Relaxed structures from a DFT study of Sn on Si's site at the Si core of the basal 90° Shockley partial in SiC (P63mc)

They can include metastable forms and reference structures, such as a clean host or a free molecule. Learned potentials proposed many of the starting structures, and made any amorphous part.

The defect in the dipole's cell (C448Si447Sn, charge +2), relaxed in r2SCAN:
896
Lattice="19.5527 -20.1928 -1.5565 17.7566 20.1928 1.5522 0 0 12.3107" pbc="T T T"
Si 8.974 -2.384 -0.184
C 8.889 -5.501 -0.064
C 17.579 -17.965 -0.02
Si 19.375 -17.341 -0.013
C 19.455 -15.449 -0.013
Si 15.944 -14.79 -0.017
Si 21.246 -14.825 -0.013
C 15.97 -12.902 -0.015
C 21.284 -12.923 -0.013
Si 14.209 -12.268 -0.017
Si 19.514 -12.288 -0.013
Si 24.853 -12.316 -0.019
C 14.205 -10.397 -0.015
C 19.52 -10.396 -0.011
C 24.865 -10.403 -0.012
Si 12.431 -9.782 -0.018
Si 17.743 -9.764 -0.012
Si 23.082 -9.764 -0.01
Si 28.434 -9.771 -0.015
C 12.412 -7.911 -0.02
C 17.72 -7.872 -0.009
C 23.073 -7.852 -0.005
C 28.442 -7.84 -0.009
Si 8.883 -7.347 -0.037
Si 14.171 -7.277 -0.012
Si 19.488 -7.243 -0.006
Si 24.853 -7.216 -0.003
Si 30.236 -7.218 -0.016
C 14.13 -5.402 -0.006
C 19.435 -5.351 -0.001
C 24.823 -5.303 0.007
C 30.261 -5.296 -0.02
Si 10.644 -4.883 -0.018
Si 5.408 -4.81 -0.022
Si 15.874 -4.746 -0.002
Si 21.197 -4.713 0.001
Si 26.612 -4.658 0.044
Si 32.084 -4.699 -0.012
C 10.653 -3.053 -0.007
C 5.49 -2.925 -0.019
C 15.775 -2.855 0.008
C 21.083 -2.814 0.004
C 32.163 -2.791 -0.019
Si 13.988 -2.252 0.008
Si 3.79 -2.237 0.01
Si 19.259 -2.199 0.006
Si 24.633 -2.132 0.038
Si 30.382 -2.127 -0.027
C 13.787 -0.365 0.033
C 19.048 -0.313 0.013
C 24.189 -0.268 0.011
C 36.002 -0.303 -0.011
C 26.55 -2.74 0.114
C 4.054 -0.346 0.07
Si 5.933 0.243 0.123
Si 11.991 0.23 0.075
Si 27.139 0.531 0.413
Si 9.406 0.205 1.203
C 8.072 -3.026 1.363
Si 25.048 0.54 1.444
C 8.969 2.095 1.414
C 20.232 -17.98 1.529
C 22.12 -15.467 1.528
C 16.807 -15.43 1.521
Si 23.922 -14.854 1.522
Si 18.589 -14.806 1.524
C 13.326 -12.877 1.522
C 18.624 -12.911 1.525
C 23.953 -12.942 1.522
Si 16.86 -12.277 1.523
Si 22.179 -12.299 1.526
C 11.55 -10.403 1.521
C 16.86 -10.395 1.525
C 22.19 -10.398 1.529
C 27.54 -10.415 1.524
Si 9.774 -9.797 1.519
Si 15.086 -9.771 1.524
Si 20.408 -9.765 1.529
Si 25.76 -9.766 1.527
C 9.765 -7.937 1.509
C 15.063 -7.89 1.525
C 20.389 -7.864 1.533
C 25.761 -7.841 1.534
Si 11.53 -7.318 1.524
Si 16.824 -7.255 1.53
Si 22.164 -7.234 1.534
Si 27.551 -7.21 1.538
C 6.256 -5.454 1.515
C 11.509 -5.46 1.53
C 16.772 -5.369 1.536
C 22.115 -5.336 1.54
Si 8.029 -4.873 1.457
Si 13.241 -4.783 1.532
Si 18.525 -4.727 1.539
Si 23.885 -4.691 1.543
Si 29.386 -4.675 1.533
C 2.887 -2.87 1.54
C 13.168 -2.894 1.546
C 18.414 -2.832 1.547
C 29.455 -2.771 1.533
Si 6.373 -2.357 1.526
Si 11.395 -2.308 1.528
Si 21.927 -2.181 1.55
Si 33.119 -2.179 1.525
C 1.343 -0.317 1.547
C 33.355 -0.283 1.504
Si 35.166 0.338 1.524
Si 29.941 0.398 1.509
C 3.353 2.193 1.549
C 30.086 2.288 1.54
Si 5.184 2.795 1.544
Si 10.753 2.757 1.518
Si 21.457 2.872 1.548
Si 31.867 2.901 1.532
C 5.249 4.696 1.535
C 10.689 4.659 1.533
C 16.069 4.712 1.547
C 21.394 4.752 1.548
C 31.922 4.782 1.534
Si 7.057 5.304 1.509
Si 12.47 5.314 1.542
Si 17.836 5.357 1.547
Si 23.139 5.415 1.548
Si 28.427 5.469 1.534
C 7.078 7.226 1.528
C 12.445 7.225 1.543
C 17.799 7.251 1.545
C 23.117 7.288 1.544
C 28.426 7.328 1.535
Si 10.655 7.849 1.539
Si 16.012 7.87 1.545
Si 21.338 7.893 1.544
Si 26.651 7.93 1.54
C 10.659 9.768 1.543
C 16.007 9.765 1.545
C 21.328 9.768 1.542
C 26.644 9.785 1.534
Si 14.23 10.4 1.545
Si 19.556 10.399 1.544
Si 24.866 10.39 1.537
C 14.251 12.308 1.547
C 19.571 12.288 1.544
C 24.865 12.254 1.534
Si 16.041 12.928 1.546
Si 21.346 12.902 1.541
C 16.095 14.824 1.548
C 21.389 14.782 1.542
Si 17.892 15.449 1.548
Si 16.255 17.993 1.549
C 27.56 -5.291 1.55
C 23.764 -2.792 1.554
Si 16.608 -2.216 1.55
Si 27.662 -2.128 1.598
C 11.156 -0.42 1.595
C 16.395 -0.33 1.571
C 21.668 -0.296 1.558
Si 3.153 0.302 1.565
Si 14.569 0.286 1.591
Si 19.877 0.329 1.558
C 14.384 2.178 1.555
C 19.721 2.221 1.551
C 24.905 2.394 1.556
Si 16.152 2.823 1.553
Si 26.655 3.004 1.572
C 26.664 4.852 1.559
C 18.002 17.347 1.553
C 28.179 -0.257 1.714
C 6.746 -0.522 1.758
C 8.277 -0.526 2.472
Si 8.807 -2.355 2.906
Si 8.882 -7.334 3.044
C 8.878 -5.476 3.019
Si 10.617 -4.827 3.05
C 24.376 -0.243 3.026
C 30.793 -0.242 3.023
Si 7.943 2.718 2.972
C 7.955 4.64 3.027
C 17.576 -17.963 3.06
Si 19.372 -17.339 3.065
C 19.453 -15.448 3.064
Si 15.957 -14.774 3.061
Si 21.244 -14.823 3.065
C 15.978 -12.893 3.063
C 21.282 -12.922 3.064
Si 14.213 -12.267 3.062
Si 19.513 -12.288 3.065
Si 24.855 -12.318 3.059
C 14.208 -10.398 3.063
C 19.52 -10.396 3.067
C 24.866 -10.405 3.066
Si 12.433 -9.786 3.06
Si 17.742 -9.765 3.066
Si 23.084 -9.764 3.068
Si 28.435 -9.773 3.066
C 12.418 -7.921 3.058
C 17.719 -7.873 3.069
C 23.074 -7.851 3.072
C 28.444 -7.844 3.075
Si 14.173 -7.279 3.063
Si 19.487 -7.244 3.072
Si 24.856 -7.215 3.072
Si 30.236 -7.218 3.077
C 14.133 -5.403 3.066
C 19.434 -5.353 3.078
C 24.828 -5.299 3.076
C 30.263 -5.295 3.085
Si 5.409 -4.816 3.064
Si 15.873 -4.745 3.075
Si 21.196 -4.714 3.08
Si 32.089 -4.702 3.073
Si 26.618 -4.65 3.069
C 5.495 -2.939 3.072
C 10.575 -2.934 3.058
C 15.771 -2.852 3.085
C 21.081 -2.816 3.09
C 32.177 -2.799 3.077
C 26.565 -2.712 3.061
Si 3.785 -2.247 3.079
Si 13.978 -2.246 3.09
Si 19.26 -2.202 3.089
Si 24.672 -2.133 3.053
Si 30.409 -2.122 3.068
C 13.7 -0.365 3.146
C 3.972 -0.35 3.108
C 19.055 -0.315 3.098
C 36.004 -0.303 3.07
Si 5.767 0.24 3.146
Si 0.509 0.321 3.09
Si 17.246 0.313 3.101
Si 22.538 0.362 3.062
Si 32.564 0.368 3.053
C 6.069 2.131 3.067
C 11.663 2.12 3.089
C 17.072 2.205 3.091
C 22.351 2.248 3.089
C 32.712 2.259 3.066
C 27.534 2.377 3.113
Si 2.491 2.83 3.091
Si 13.452 2.783 3.094
Si 18.822 2.846 3.088
Si 24.058 2.946 3.094
Si 34.494 2.875 3.07
Si 29.29 3.013 3.068
C 13.378 4.681 3.084
C 18.742 4.731 3.087
C 24.029 4.809 3.097
C 29.302 4.857 3.069
Si 9.759 5.276 3.067
Si 15.156 5.335 3.086
Si 20.497 5.379 3.086
Si 31.076 5.447 3.072
Si 25.778 5.463 3.088
C 9.759 7.205 3.077
C 15.123 7.238 3.084
C 20.464 7.264 3.084
C 25.769 7.321 3.081
Si 7.978 7.856 3.071
Si 13.333 7.858 3.084
Si 18.681 7.881 3.084
Si 23.991 7.913 3.082
Si 29.313 7.931 3.073
C 13.333 9.765 3.084
C 18.672 9.766 3.083
C 23.982 9.774 3.078
Si 11.554 10.412 3.083
Si 16.898 10.399 3.083
Si 22.209 10.396 3.08
C 11.569 12.339 3.086
C 16.918 12.298 3.084
C 22.216 12.273 3.079
Si 13.368 12.946 3.085
Si 18.7 12.919 3.084
Si 23.989 12.873 3.072
C 13.411 14.85 3.085
C 18.753 14.808 3.085
Si 20.539 15.429 3.084
Si 15.224 15.464 3.086
C 15.326 17.365 3.087
Si 18.912 17.979 3.093
Si 11.819 0.221 3.191
Si 27.853 0.567 3.358
Si 8.339 0.214 4.294
C 8.057 -3.005 4.497
Si 29.992 0.562 4.5
C 8.797 2.081 4.504
C 20.231 -17.978 4.604
C 22.119 -15.465 4.602
C 16.807 -15.431 4.6
Si 23.921 -14.852 4.597
Si 18.589 -14.807 4.604
C 13.325 -12.878 4.602
C 18.624 -12.912 4.604
C 23.953 -12.941 4.598
Si 16.86 -12.276 4.604
Si 22.179 -12.299 4.603
C 11.55 -10.403 4.599
C 16.86 -10.394 4.605
C 22.19 -10.398 4.606
C 27.539 -10.416 4.601
Si 9.774 -9.799 4.594
Si 15.086 -9.768 4.602
Si 20.409 -9.763 4.607
Si 25.76 -9.765 4.605
C 9.765 -7.94 4.582
C 15.062 -7.887 4.604
C 20.392 -7.861 4.61
C 25.76 -7.839 4.611
Si 11.528 -7.316 4.588
Si 16.823 -7.254 4.608
Si 22.168 -7.231 4.611
Si 27.546 -7.2 4.611
C 6.257 -5.46 4.596
C 11.507 -5.454 4.583
C 16.771 -5.37 4.614
C 22.126 -5.328 4.616
C 27.536 -5.262 4.619
Si 8.02 -4.864 4.556
Si 13.247 -4.795 4.606
Si 18.524 -4.728 4.617
Si 23.902 -4.683 4.615
Si 29.339 -4.625 4.608
C 2.891 -2.865 4.62
C 13.182 -2.916 4.617
C 18.411 -2.835 4.625
C 23.816 -2.766 4.62
C 29.331 -2.631 4.602
Si 11.414 -2.362 4.629
Si 6.376 -2.297 4.609
Si 16.608 -2.217 4.625
Si 21.954 -2.185 4.621
Si 33.133 -2.177 4.604
Si 27.382 -2.115 4.634
C 1.36 -0.317 4.638
C 16.406 -0.331 4.634
C 21.736 -0.296 4.619
C 33.367 -0.282 4.597
Si 14.593 0.288 4.647
Si 19.898 0.331 4.628
Si 35.17 0.339 4.61
Si 25.109 0.407 4.584
C 3.368 2.188 4.633
C 14.399 2.181 4.628
C 19.727 2.22 4.629
C 24.965 2.294 4.62
C 30.151 2.406 4.602
Si 10.683 2.684 4.601
Si 5.204 2.78 4.627
Si 16.159 2.826 4.628
Si 21.461 2.871 4.623
Si 26.665 3.01 4.616
Si 31.909 2.951 4.604
C 10.656 4.618 4.613
C 5.256 4.685 4.615
C 16.073 4.714 4.624
C 21.396 4.751 4.626
C 31.944 4.817 4.61
C 26.664 4.851 4.624
Si 7.064 5.29 4.589
Si 12.452 5.294 4.619
Si 17.838 5.359 4.624
Si 23.138 5.422 4.625
Si 28.43 5.469 4.612
C 7.08 7.218 4.606
C 12.437 7.214 4.62
C 17.8 7.252 4.623
C 23.116 7.292 4.623
C 28.426 7.328 4.614
Si 10.653 7.849 4.616
Si 16.013 7.871 4.622
Si 21.337 7.895 4.622
Si 26.651 7.93 4.615
C 10.659 9.768 4.62
C 16.008 9.765 4.622
C 21.327 9.769 4.62
C 26.644 9.783 4.611
Si 14.23 10.402 4.622
Si 19.556 10.399 4.621
Si 24.867 10.393 4.614
C 14.251 12.31 4.623
C 19.571 12.287 4.622
C 24.867 12.259 4.61
Si 16.041 12.929 4.623
Si 21.346 12.901 4.619
C 16.095 14.825 4.624
C 21.388 14.78 4.621
Si 17.893 15.45 4.625
C 18.003 17.349 4.631
Si 16.256 17.993 4.627
C 6.593 -0.402 4.688
C 26.846 -0.266 4.652
Si 3.182 0.298 4.665
C 11.025 -0.533 4.839
C 9.483 -0.553 5.515
Si 8.974 -2.384 5.971
C 17.58 -17.964 6.136
Si 19.376 -17.34 6.143
C 19.455 -15.449 6.142
Si 15.947 -14.788 6.138
Si 21.246 -14.825 6.143
C 15.972 -12.901 6.14
C 21.284 -12.922 6.142
Si 14.212 -12.262 6.139
Si 19.514 -12.288 6.143
Si 24.853 -12.316 6.137
C 14.206 -10.394 6.14
C 19.521 -10.396 6.145
C 24.865 -10.403 6.143
Si 12.431 -9.781 6.138
Si 17.743 -9.764 6.144
Si 23.083 -9.763 6.145
Si 28.434 -9.771 6.141
C 12.412 -7.911 6.135
C 17.72 -7.871 6.147
C 23.074 -7.851 6.15
C 28.442 -7.838 6.148
Si 8.882 -7.347 6.119
Si 14.171 -7.278 6.143
Si 19.489 -7.243 6.149
Si 30.235 -7.216 6.139
C 8.889 -5.501 6.092
C 14.13 -5.403 6.149
C 30.26 -5.29 6.135
Si 10.644 -4.883 6.137
Si 5.409 -4.81 6.134
Si 32.084 -4.696 6.142
C 10.653 -3.053 6.149
C 5.49 -2.925 6.136
C 32.162 -2.785 6.134
Si 30.383 -2.121 6.123
C 36.011 -0.303 6.145
C 30.684 -0.219 6.073
Si 32.534 0.378 6.116
Si 27.544 0.577 6.102
C 11.69 2.121 6.145
C 32.703 2.262 6.145
Si 7.954 2.721 6.091
Si 24.077 2.938 6.139
Si 29.303 3 6.144
C 7.958 4.643 6.127
Si 9.76 5.279 6.147
Si 31.077 5.446 6.15
Si 7.978 7.856 6.148
Si 24.855 -7.216 6.15
C 19.436 -5.352 6.154
C 24.826 -5.3 6.157
Si 15.873 -4.747 6.153
Si 21.199 -4.714 6.155
Si 26.616 -4.658 6.172
C 15.773 -2.856 6.163
C 21.088 -2.814 6.158
C 26.559 -2.727 6.206
Si 13.986 -2.252 6.163
Si 3.79 -2.238 6.165
Si 19.262 -2.202 6.161
Si 24.673 -2.158 6.182
C 13.785 -0.365 6.188
C 4.054 -0.346 6.225
C 19.061 -0.315 6.166
C 24.378 -0.256 6.172
Si 11.99 0.23 6.23
Si 0.504 0.323 6.164
Si 17.238 0.312 6.175
Si 22.511 0.37 6.166
C 6.1 2.14 6.184
C 17.071 2.204 6.17
C 22.364 2.25 6.165
C 27.53 2.381 6.154
Si 2.488 2.833 6.165
Si 13.464 2.795 6.157
Si 18.823 2.844 6.167
Si 34.492 2.875 6.151
C 13.383 4.688 6.159
C 18.743 4.729 6.164
C 24.038 4.797 6.159
C 29.299 4.847 6.153
Si 15.159 5.339 6.161
Si 20.497 5.378 6.163
Si 25.782 5.466 6.158
C 9.76 7.208 6.154
C 15.125 7.24 6.161
C 20.464 7.263 6.161
C 25.769 7.322 6.155
Si 13.334 7.857 6.158
Si 18.681 7.881 6.162
Si 23.992 7.914 6.158
Si 29.313 7.934 6.152
C 13.335 9.764 6.159
C 18.672 9.766 6.161
C 23.983 9.775 6.155
Si 11.556 10.408 6.16
Si 16.898 10.399 6.161
Si 22.209 10.395 6.158
C 11.575 12.329 6.164
C 16.918 12.298 6.162
C 22.216 12.272 6.157
Si 13.371 12.944 6.164
Si 18.7 12.919 6.161
Si 23.99 12.87 6.152
C 13.417 14.847 6.166
C 18.753 14.809 6.163
Si 20.54 15.431 6.162
Si 15.228 15.463 6.165
C 15.334 17.364 6.167
Si 18.914 17.98 6.173
Si 5.933 0.243 6.278
Si 9.405 0.205 7.359
C 8.072 -3.026 7.518
Si 8.029 -4.874 7.612
C 28.071 -0.295 7.567
Si 29.961 0.424 7.628
C 8.968 2.095 7.57
C 20.232 -17.98 7.685
C 22.12 -15.467 7.683
C 16.806 -15.431 7.677
Si 23.921 -14.854 7.677
Si 18.588 -14.806 7.679
C 13.331 -12.869 7.678
C 18.623 -12.912 7.681
C 23.953 -12.942 7.678
Si 16.859 -12.277 7.68
Si 22.179 -12.299 7.681
C 11.55 -10.403 7.678
C 16.86 -10.395 7.681
C 22.19 -10.397 7.684
C 27.54 -10.413 7.679
Si 9.773 -9.799 7.675
Si 15.086 -9.77 7.681
Si 20.408 -9.764 7.685
Si 25.76 -9.764 7.683
C 9.764 -7.938 7.665
C 15.063 -7.889 7.681
C 20.391 -7.863 7.688
C 25.761 -7.838 7.689
Si 11.529 -7.319 7.68
Si 16.824 -7.255 7.686
Si 22.166 -7.234 7.689
Si 27.549 -7.203 7.691
C 6.256 -5.454 7.67
C 11.508 -5.46 7.685
C 16.773 -5.37 7.691
C 22.119 -5.334 7.694
C 27.555 -5.275 7.699
Si 13.241 -4.784 7.687
Si 18.525 -4.728 7.694
Si 23.891 -4.693 7.696
Si 29.384 -4.671 7.689
C 2.888 -2.871 7.696
C 13.167 -2.894 7.701
C 18.413 -2.833 7.699
C 23.784 -2.787 7.701
C 29.445 -2.761 7.683
Si 6.372 -2.357 7.681
Si 11.395 -2.308 7.684
Si 16.607 -2.217 7.704
Si 21.939 -2.188 7.7
Si 27.636 -2.153 7.681
Si 33.119 -2.177 7.679
C 1.344 -0.317 7.704
C 16.393 -0.331 7.721
C 21.709 -0.295 7.701
C 33.365 -0.281 7.651
Si 3.154 0.302 7.722
Si 14.568 0.286 7.744
Si 19.888 0.33 7.704
Si 35.172 0.338 7.677
Si 24.918 0.539 7.713
C 3.354 2.193 7.705
C 14.383 2.178 7.71
C 19.731 2.221 7.704
C 24.95 2.347 7.708
C 30.074 2.305 7.69
Si 5.184 2.795 7.699
Si 10.753 2.757 7.673
Si 16.152 2.823 7.707
Si 21.466 2.875 7.705
Si 31.871 2.908 7.687
Si 26.684 3.016 7.718
C 5.249 4.696 7.691
C 10.689 4.659 7.688
C 16.069 4.713 7.702
C 21.4 4.751 7.702
C 31.922 4.788 7.689
C 26.664 4.857 7.69
Si 7.057 5.304 7.665
Si 12.469 5.314 7.698
Si 17.835 5.358 7.702
Si 23.146 5.408 7.703
Si 28.431 5.48 7.691
C 7.078 7.226 7.684
C 12.445 7.225 7.698
C 17.799 7.251 7.7
C 23.121 7.282 7.698
C 28.426 7.334 7.69
Si 10.655 7.849 7.695
Si 16.012 7.87 7.7
Si 21.341 7.891 7.699
Si 26.651 7.929 7.694
C 10.659 9.769 7.698
C 16.007 9.765 7.7
C 21.33 9.766 7.697
C 26.644 9.783 7.689
Si 14.23 10.4 7.7
Si 19.557 10.398 7.699
Si 24.866 10.391 7.693
C 14.251 12.308 7.702
C 19.572 12.287 7.699
C 24.865 12.254 7.689
Si 16.041 12.928 7.702
Si 21.347 12.901 7.697
C 16.095 14.824 7.703
C 21.389 14.782 7.698
Si 17.893 15.449 7.704
C 18.004 17.346 7.709
Si 16.258 17.993 7.705
C 11.155 -0.42 7.751
C 6.745 -0.522 7.913
C 8.277 -0.526 8.628
Si 8.807 -2.355 9.062
C 30.782 -0.249 9.143
Si 7.943 2.718 9.128
C 17.572 -17.964 9.214
Si 19.37 -17.34 9.22
C 19.452 -15.448 9.219
Si 15.955 -14.777 9.218
Si 21.243 -14.824 9.22
C 15.977 -12.895 9.22
C 21.282 -12.922 9.22
Si 14.213 -12.267 9.22
Si 19.512 -12.288 9.221
Si 24.855 -12.318 9.214
C 14.208 -10.398 9.22
C 19.52 -10.396 9.223
C 24.866 -10.404 9.221
Si 12.433 -9.787 9.217
Si 17.742 -9.765 9.222
Si 23.084 -9.763 9.223
Si 28.433 -9.77 9.221
C 12.418 -7.922 9.213
C 17.719 -7.873 9.225
C 23.076 -7.848 9.228
C 28.442 -7.837 9.23
Si 8.882 -7.334 9.199
Si 14.173 -7.279 9.219
Si 19.488 -7.244 9.227
Si 24.858 -7.212 9.228
Si 30.235 -7.216 9.232
C 8.878 -5.476 9.175
C 14.133 -5.403 9.222
C 19.435 -5.352 9.232
C 24.832 -5.292 9.232
C 30.26 -5.293 9.24
Si 5.409 -4.816 9.22
Si 10.617 -4.827 9.205
Si 15.873 -4.745 9.23
Si 21.198 -4.715 9.234
Si 32.087 -4.703 9.229
Si 26.622 -4.638 9.229
C 5.495 -2.939 9.228
C 10.575 -2.934 9.214
C 15.771 -2.852 9.24
C 21.084 -2.817 9.238
C 32.171 -2.8 9.23
C 26.576 -2.68 9.218
Si 3.785 -2.247 9.235
Si 13.978 -2.246 9.245
Si 19.26 -2.202 9.239
Si 24.675 -2.156 9.224
Si 30.399 -2.131 9.222
C 19.05 -0.315 9.237
C 24.371 -0.264 9.235
C 36.001 -0.303 9.227
Si 0.508 0.321 9.246
Si 17.242 0.313 9.248
Si 22.496 0.366 9.246
Si 32.562 0.366 9.188
C 6.069 2.13 9.223
C 11.663 2.12 9.244
C 17.072 2.205 9.243
C 22.36 2.248 9.245
C 32.705 2.257 9.22
Si 2.49 2.83 9.246
Si 13.452 2.783 9.249
Si 18.821 2.847 9.241
Si 34.49 2.875 9.225
Si 29.293 3.045 9.235
C 7.955 4.64 9.183
C 13.378 4.681 9.239
C 18.743 4.731 9.239
C 24.039 4.793 9.247
C 29.313 4.881 9.227
Si 9.759 5.276 9.222
Si 15.156 5.336 9.241
Si 20.497 5.379 9.24
Si 25.786 5.454 9.247
Si 31.083 5.458 9.23
C 9.759 7.206 9.232
C 15.123 7.239 9.239
C 20.464 7.263 9.237
C 25.772 7.314 9.235
Si 7.978 7.856 9.226
Si 13.333 7.858 9.239
Si 18.681 7.881 9.238
Si 23.994 7.91 9.236
Si 29.314 7.932 9.232
C 13.332 9.766 9.239
C 18.673 9.766 9.238
C 23.984 9.772 9.232
Si 11.554 10.413 9.238
Si 16.898 10.399 9.239
Si 22.21 10.394 9.235
C 11.568 12.341 9.241
C 16.919 12.297 9.24
C 22.217 12.272 9.235
Si 13.368 12.947 9.24
Si 18.7 12.918 9.239
Si 23.99 12.873 9.228
C 18.753 14.808 9.241
C 13.41 14.851 9.24
Si 20.539 15.428 9.239
Si 15.224 15.464 9.241
C 15.325 17.365 9.242
Si 18.912 17.979 9.248
C 13.7 -0.365 9.3
C 3.972 -0.35 9.264
Si 5.767 0.24 9.301
Si 11.819 0.221 9.346
C 27.519 2.546 9.27
Si 24.076 2.932 9.279
Sn 27.799 0.509 9.554
Si 8.34 0.214 10.45
Si 9.774 -9.8 10.749
C 9.766 -7.94 10.737
Si 11.528 -7.316 10.743
C 11.507 -5.454 10.738
Si 8.02 -4.864 10.711
C 8.057 -3.005 10.652
C 33.347 -0.283 10.747
Si 30.043 0.533 10.663
C 8.797 2.081 10.659
Si 7.064 5.291 10.744
C 20.229 -17.979 10.758
Si 22.039 -17.36 10.764
C 22.119 -15.465 10.757
C 16.805 -15.433 10.756
Si 23.92 -14.852 10.752
Si 18.588 -14.808 10.759
C 13.322 -12.886 10.757
C 18.623 -12.913 10.76
C 23.953 -12.941 10.753
Si 16.859 -12.277 10.76
Si 22.179 -12.299 10.758
C 11.55 -10.404 10.755
C 16.86 -10.395 10.761
C 22.19 -10.397 10.761
C 27.539 -10.415 10.756
Si 15.086 -9.769 10.759
Si 20.409 -9.764 10.762
Si 25.76 -9.764 10.76
C 15.062 -7.887 10.76
C 20.392 -7.861 10.765
C 25.759 -7.837 10.767
Si 16.823 -7.254 10.764
Si 22.167 -7.231 10.768
Si 27.543 -7.194 10.769
C 6.257 -5.46 10.752
C 16.772 -5.369 10.768
C 22.124 -5.329 10.772
C 27.531 -5.252 10.782
Si 13.247 -4.794 10.761
Si 18.524 -4.727 10.772
Si 23.9 -4.686 10.776
Si 29.338 -4.622 10.768
C 2.89 -2.865 10.776
C 13.182 -2.915 10.773
C 18.412 -2.833 10.777
C 23.808 -2.776 10.776
C 29.327 -2.638 10.768
Si 11.415 -2.362 10.784
Si 6.376 -2.297 10.764
Si 16.609 -2.216 10.779
Si 21.942 -2.183 10.776
Si 33.126 -2.18 10.76
C 6.594 -0.402 10.843
C 1.358 -0.317 10.794
C 16.406 -0.33 10.786
C 21.675 -0.298 10.767
Si 3.181 0.297 10.821
Si 14.593 0.288 10.801
Si 19.872 0.33 10.775
Si 35.16 0.339 10.763
Si 25.058 0.377 10.839
C 3.368 2.188 10.788
C 14.399 2.181 10.783
C 19.719 2.221 10.779
C 24.955 2.278 10.801
C 30.138 2.387 10.76
Si 10.683 2.684 10.757
Si 5.204 2.781 10.783
Si 16.159 2.826 10.782
Si 21.454 2.873 10.785
Si 31.898 2.944 10.764
Si 26.652 3.014 10.827
C 10.656 4.618 10.768
C 5.256 4.685 10.771
C 16.073 4.714 10.779
C 21.395 4.753 10.778
C 31.941 4.812 10.766
C 26.656 4.86 10.803
Si 12.452 5.294 10.775
Si 17.838 5.359 10.779
Si 23.139 5.421 10.78
Si 28.428 5.465 10.779
C 7.08 7.219 10.761
C 12.437 7.214 10.775
C 17.8 7.252 10.777
C 23.117 7.29 10.774
C 28.427 7.326 10.773
Si 10.653 7.85 10.772
Si 16.013 7.871 10.777
Si 21.338 7.894 10.776
Si 26.651 7.924 10.775
C 10.658 9.77 10.775
C 16.008 9.765 10.777
C 21.328 9.768 10.774
C 26.643 9.779 10.766
Si 14.23 10.402 10.777
Si 19.556 10.398 10.777
Si 24.867 10.391 10.77
C 14.251 12.31 10.778
C 19.571 12.287 10.777
C 24.867 12.258 10.766
Si 16.041 12.929 10.778
Si 21.346 12.9 10.775
C 16.095 14.825 10.779
C 21.388 14.78 10.776
Si 17.893 15.45 10.78
C 18.002 17.349 10.786
Si 16.254 17.993 10.782
Si 27.358 -2.127 10.86
C 11.026 -0.532 10.994
C 26.753 -0.352 11.107
C 9.484 -0.553 11.67
C 30.671 -0.231 12.243
Si 7.954 2.721 12.247
Si 0.499 0.323 12.319
Si 17.233 0.312 12.331
Si 22.455 0.354 12.322
Si 32.519 0.372 12.28
C 6.1 2.139 12.339
C 11.691 2.122 12.3
C 17.067 2.204 12.324
C 22.338 2.248 12.318
C 32.7 2.257 12.301
Si 13.465 2.795 12.313
Si 18.819 2.844 12.323
Si 24.052 2.944 12.32
Si 34.488 2.872 12.307
Si 29.265 2.95 12.317
C 7.958 4.643 12.282
C 13.383 4.688 12.314
C 18.741 4.73 12.319
C 24.026 4.807 12.313
C 29.291 4.819 12.312
Si 9.76 5.28 12.302
Si 15.159 5.339 12.316
Si 20.497 5.378 12.319
Si 31.066 5.432 12.307
Si 25.775 5.465 12.33
C 9.759 7.208 12.309
C 15.125 7.24 12.316
C 20.464 7.264 12.316
C 25.767 7.323 12.318
Si 7.978 7.856 12.303
Si 13.334 7.857 12.313
Si 18.681 7.881 12.317
Si 23.991 7.913 12.315
Si 29.313 7.931 12.309
C 13.335 9.763 12.314
C 18.672 9.766 12.316
C 23.982 9.775 12.31
Si 11.556 10.408 12.315
Si 16.898 10.399 12.316
Si 22.209 10.395 12.313
C 11.575 12.328 12.318
C 16.918 12.298 12.317
C 22.216 12.272 12.312
Si 13.37 12.943 12.319
Si 18.7 12.919 12.316
Si 23.99 12.87 12.307
C 13.416 14.846 12.32
C 18.753 14.809 12.318
Si 20.54 15.431 12.318
Si 15.226 15.463 12.32
C 15.33 17.364 12.321
Si 18.913 17.98 12.328
C 27.507 2.339 12.357
